Relaxed structures: Fd-3m MgAl2O4(110) on F-43m InP(110)

1 cell of MgAl2O4(110) on 2 of InP(110), with [1-10] along [001]; the film is strained by +3.2% and +3.2% in the plane and −1.5% along its normal. The learned potential PET-MAD placed the film on the substrate, for up to three pairs of terminations. DFT then relaxed up to 6 Å on each side of the interface, with the rest of the substrate held and the rest of the film rigid, and the same atoms of each slab alone.

The strained slab of Fd-3m MgAl2O4(110) alone (28 Al, 14 Mg and 56 O atoms), relaxed in r2SCAN+rVV10:
98
Lattice="0 5.886 0 -8.3241 0 0 0 0 33.6" pbc="T T F"
O -0.452 0.811 6.846
O -3.908 0.794 7.215
Al -2.082 0.796 7.282
Mg -7.274 0.796 8.12
O -2.263 2.16 8.485
O -6.016 2.308 8.477
Mg -1.141 3.733 8.477
O -6.018 5.165 8.476
O -2.258 5.312 8.478
Al -4.243 5.362 8.548
Al -4.242 2.11 8.551
O -4.196 3.737 9.489
Al -6.259 3.736 9.624
O -3.957 0.791 9.816
Al -2.012 0.791 9.897
O -0.104 0.791 9.904
O -8.17 3.734 9.877
Mg -5.296 0.791 11.236
O -1.899 2.115 11.216
Al -8.255 2.258 11.187
O -6.354 2.447 11.197
Mg -3.073 3.734 11.17
O -6.355 5.021 11.197
Al -8.255 5.21 11.187
O -1.898 5.353 11.215
O -0.09 0.791 12.451
O -8.168 3.733 12.451
Al -2.047 0.79 12.59
Al -6.21 3.733 12.591
O -4.006 0.789 12.73
O -4.251 3.734 12.729
Mg -7.211 0.788 13.993
O -2.182 2.099 13.993
Al -4.129 2.262 13.994
O -6.075 2.424 13.993
Mg -1.046 3.735 13.994
O -6.071 5.039 13.993
Al -4.129 5.204 13.993
O -2.185 5.37 13.993
O -4.006 0.79 15.257
O -4.252 3.734 15.258
Al -2.048 0.79 15.397
Al -6.209 3.733 15.397
O -0.089 0.791 15.536
O -8.168 3.733 15.536
Mg -5.208 0.792 16.8
O -1.909 2.096 16.799
Al -8.291 2.261 16.8
O -6.347 2.427 16.8
Mg -3.049 3.732 16.8
O -6.344 5.042 16.799
Al -8.291 5.205 16.8
O -1.913 5.367 16.799
O -0.09 0.791 18.064
O -8.168 3.733 18.064
Al -2.047 0.79 18.203
Al -6.21 3.733 18.203
O -4.006 0.789 18.342
O -4.251 3.734 18.342
Mg -7.211 0.788 19.606
O -2.182 2.099 19.606
Al -4.129 2.262 19.606
O -6.075 2.424 19.605
Mg -1.046 3.735 19.607
O -6.071 5.039 19.605
Al -4.129 5.204 19.606
O -2.185 5.37 19.606
O -4.006 0.79 20.87
O -4.252 3.734 20.87
Al -2.048 0.79 21.01
Al -6.209 3.733 21.009
O -0.089 0.791 21.148
O -8.168 3.733 21.148
Mg -5.296 0.79 22.365
O -1.9 2.116 22.38
Al -8.254 2.259 22.412
O -6.354 2.445 22.399
Mg -3.076 3.732 22.427
O -6.356 5.022 22.399
Al -8.255 5.207 22.412
O -1.901 5.35 22.381
Al -2.013 0.79 23.692
O -0.109 0.791 23.695
O -8.165 3.734 23.72
O -3.952 0.788 23.781
Al -6.261 3.734 23.976
O -4.199 3.736 24.108
Al -4.234 2.111 25.044
Al -4.235 5.356 25.047
O -2.265 2.164 25.12
O -6.012 2.303 25.124
Mg -1.137 3.732 25.122
O -6.014 5.165 25.124
O -2.26 5.304 25.125
Mg -7.275 0.792 25.46
Al -2.075 0.793 26.311
O -3.904 0.79 26.382
O -0.446 0.808 26.753
